Relaxed structures: P4/nmm BaHCl(001) on Fd-3m Ge(100)

4 cells of BaHCl(001) on 5 of Ge(100), with [010] along [01-3]; the film is strained by +2.4% and +2.4% in the plane and −2.8% along its normal. The learned potential PET-MAD placed the film on the substrate, for up to three pairs of terminations. DFT then relaxed up to 6 Å on each side of the interface, with the rest of the substrate held and the rest of the film rigid, and the same atoms of each slab alone.

The interface (24 Ba, 24 Cl, 80 Ge and 34 H atoms), relaxed in r2SCAN+rVV10:
162
Lattice="4.0008 8.0016 0 -8.0016 4.0008 0 0 0 57.6" pbc="T T F"
H -2.807 2.016 7.186
H -1.188 2.007 7.191
H -6.807 6.016 7.186
H -5.189 6.008 7.191
H -2.807 6.016 7.186
H -1.188 6.008 7.191
H 1.194 6.016 7.186
H 2.812 6.008 7.191
H -2.807 10.017 7.186
H -1.188 10.009 7.191
Ge -3.996 2.009 8.131
Ge 0.005 2.009 8.131
Ge -3.996 6.01 8.131
Ge 0.005 6.01 8.131
Ge -3.996 10.011 8.131
Ge 0.003 0.008 9.508
Ge -3.997 4.009 9.508
Ge 0.003 4.009 9.508
Ge -3.997 8.01 9.508
Ge 0.003 8.01 9.508
Ge -5.998 4.005 10.917
Ge -1.997 4.005 10.917
Ge 2.004 4.005 10.917
Ge -1.997 8.006 10.917
Ge 2.004 8.006 10.917
Ge -1.999 2.005 12.338
Ge -6 6.005 12.338
Ge -1.999 6.005 12.338
Ge 2.001 6.005 12.338
Ge -2 10.006 12.338
Ge -4.001 2 13.755
Ge 0 2 13.755
Ge -4.001 6.001 13.755
Ge 0 6.001 13.755
Ge -4.001 10.002 13.755
Ge 0 0 15.169
Ge -4.001 4.001 15.169
Ge 0 4.001 15.169
Ge -4.001 8.002 15.169
Ge 0 8.002 15.169
Ge -6.001 4.001 16.584
Ge -2 4.001 16.584
Ge 2 4.001 16.584
Ge -2 8.002 16.584
Ge 2 8.002 16.584
Ge -2 2 17.998
Ge -6.001 6.001 17.998
Ge -2 6.001 17.998
Ge 2 6.001 17.998
Ge -2 10.002 17.998
Ge -4.001 2 19.413
Ge 0 2 19.413
Ge -4.001 6.001 19.413
Ge 0 6.001 19.413
Ge -4.001 10.002 19.413
Ge 0 0 20.827
Ge -4.001 4.001 20.827
Ge 0 4.001 20.827
Ge -4.001 8.002 20.827
Ge 0 8.002 20.827
Ge -6.001 4.001 22.242
Ge -2 4.001 22.242
Ge 2 4.001 22.242
Ge -2 8.002 22.242
Ge 2 8.002 22.242
Ge -2 2 23.656
Ge -6.001 6.001 23.656
Ge -2 6.001 23.656
Ge 2 6.001 23.656
Ge -2 10.002 23.656
Ge -4.009 9.919 25.043
Ge -3.991 1.998 25.118
Ge 0.003 2.054 25.061
Ge -3.993 5.922 25.061
Ge -0.009 6.06 25.068
Ge -3.989 11.978 26.337
Ge 0.045 4.086 26.495
Ge -4.045 7.895 26.454
Ge -3.987 3.974 26.585
Ge 0.012 8.018 26.577
Ge -6.085 4.099 27.874
Ge -2.078 7.925 27.924
Ge 2.106 7.864 27.915
Ge -5.978 8.008 27.947
Ge -1.963 4.1 28.029
Ge -0.978 1.963 28.766
Ge -2.868 10.026 28.948
Ge -6.553 6.02 29.356
Ge 2.565 5.95 29.436
Ge -1.377 6.097 29.435
Cl -1.732 10.183 31.245
Cl -3.291 6.199 31.289
Cl 2.468 8.442 31.864
Cl 0.439 4.235 32.02
Ba -2.478 3.294 32.639
Ba -6.562 5.28 32.647
Ba -0.46 7.232 32.602
Ba -4.567 9.257 32.623
H -4.522 4.243 33.984
H -5.428 7.208 34.047
H -2.498 8.248 33.993
H 0.386 9.326 34.019
H -3.491 11.214 34.041
H -1.575 5.299 34.088
H 1.502 6.292 34.1
H -0.539 2.273 34.151
Ba 0.49 4.262 35.462
Ba -3.509 6.255 35.528
Ba 2.473 8.275 35.467
Ba -1.535 10.25 35.526
Cl -2.519 3.245 36.454
Cl -6.52 5.245 36.454
Cl -0.519 7.245 36.454
Cl -4.52 9.246 36.454
Cl 0.482 4.244 38.656
Cl -3.519 6.245 38.656
Cl 2.483 8.245 38.656
Cl -1.518 10.246 38.656
Ba -2.521 3.243 39.608
Ba -6.522 5.243 39.608
Ba -0.52 7.244 39.608
Ba -4.521 9.244 39.608
H -0.52 2.244 41.049
H -4.521 4.244 41.049
H -1.52 5.245 41.048
H 1.48 6.245 41.049
H -5.521 7.246 41.048
H -2.521 8.245 41.049
H 0.48 9.246 41.048
H -3.521 11.246 41.048
Ba 0.48 4.244 42.489
Ba -3.521 6.244 42.489
Ba 2.48 8.245 42.489
Ba -1.521 10.245 42.489
Cl -2.519 3.245 43.441
Cl -6.52 5.245 43.441
Cl -0.519 7.245 43.441
Cl -4.52 9.246 43.441
Cl 0.482 4.244 45.643
Cl -3.519 6.245 45.643
Cl 2.483 8.245 45.643
Cl -1.518 10.246 45.643
Ba -2.527 3.244 46.587
Ba -6.528 5.245 46.587
Ba -0.527 7.245 46.587
Ba -4.528 9.246 46.587
H -0.525 2.24 48.008
H -4.526 4.24 48.008
H -1.528 5.243 48.008
H 1.476 6.24 48.008
H -5.529 7.244 48.008
H -2.525 8.241 48.008
H 0.472 9.244 48.008
H -3.529 11.245 48.008
Ba 0.477 4.243 49.444
Ba -3.524 6.243 49.444
Ba 2.477 8.244 49.444
Ba -1.524 10.244 49.444
Cl -2.523 3.246 50.425
Cl -6.524 5.246 50.425
Cl -0.522 7.247 50.425
Cl -4.523 9.247 50.425

The strained slab of P4/nmm BaHCl(001) alone (24 Ba, 24 Cl and 24 H atoms), relaxed in r2SCAN+rVV10:
72
Lattice="4.0008 8.0016 0 -8.0016 4.0008 0 0 0 32" pbc="T T F"
Cl 0.532 4.013 6.63
Cl -3.47 6.015 6.634
Cl 2.535 8.012 6.64
Cl -1.465 10.011 6.635
Ba -2.469 3.013 7.609
Ba -6.47 5.014 7.609
Ba -0.469 7.013 7.609
Ba -4.471 9.013 7.609
H -0.471 2.012 9.041
H -4.472 4.01 9.04
H -1.469 5.008 9.038
H 1.528 6.01 9.041
H -5.472 7.01 9.039
H -2.471 8.012 9.04
H 0.53 9.01 9.037
H -3.468 11.008 9.039
Ba 0.532 4.011 10.457
Ba -3.47 6.012 10.454
Ba 2.532 8.012 10.453
Ba -1.468 10.012 10.453
Cl -2.469 3.008 11.4
Cl -6.47 5.009 11.4
Cl -0.468 7.009 11.4
Cl -4.469 9.009 11.4
Cl 0.533 4.008 13.602
Cl -3.468 6.008 13.602
Cl 2.533 8.009 13.602
Cl -1.468 10.009 13.602
Ba -2.47 3.007 14.554
Ba -6.471 5.007 14.554
Ba -0.47 7.007 14.554
Ba -4.471 9.008 14.554
H -0.47 2.007 15.995
H -4.471 4.008 15.995
H -1.47 5.009 15.993
H 1.531 6.008 15.995
H -5.471 7.009 15.993
H -2.47 8.008 15.995
H 0.531 9.01 15.993
H -3.47 11.01 15.993
Ba 0.53 4.008 17.434
Ba -3.471 6.008 17.434
Ba 2.531 8.009 17.434
Ba -1.47 10.009 17.434
Cl -2.469 3.008 18.386
Cl -6.47 5.009 18.386
Cl -0.468 7.009 18.386
Cl -4.469 9.009 18.386
Cl 0.533 4.008 20.588
Cl -3.468 6.008 20.588
Cl 2.533 8.009 20.588
Cl -1.468 10.009 20.588
Ba -2.477 3.008 21.533
Ba -6.478 5.008 21.533
Ba -0.476 7.009 21.533
Ba -4.477 9.009 21.533
H -0.474 2.003 22.954
H -4.475 4.004 22.954
H -1.478 5.007 22.953
H 1.526 6.004 22.954
H -5.479 7.007 22.953
H -2.475 8.005 22.954
H 0.523 9.008 22.953
H -3.478 11.008 22.953
Ba 0.527 4.007 24.39
Ba -3.474 6.007 24.39
Ba 2.528 8.007 24.39
Ba -1.473 10.008 24.39
Cl -2.472 3.009 25.37
Cl -6.473 5.01 25.37
Cl -0.472 7.01 25.37
Cl -4.473 9.011 25.37
